Relaxed crystal structures

Cs2V2HF5 (Amm2), relaxed in r2SCAN+U:
{"group": "Amm2", "cell": {"a": 5.291, "b": 6.331, "c": 10.855}, "sites": [["Cs", "2a", 0, 0, 0.667], ["Cs", "2b", 0.5, 0, 0.3404], ["V", "4c", 0.242, 0, 0.0065], ["H", "2a", 0, 0, 0.1332], ["F", "4d", 0, 0.217, 0.9224], ["F", "2b", 0.5, 0, 0.8614], ["F", "4e", 0.5, 0.2167, 0.078]]}
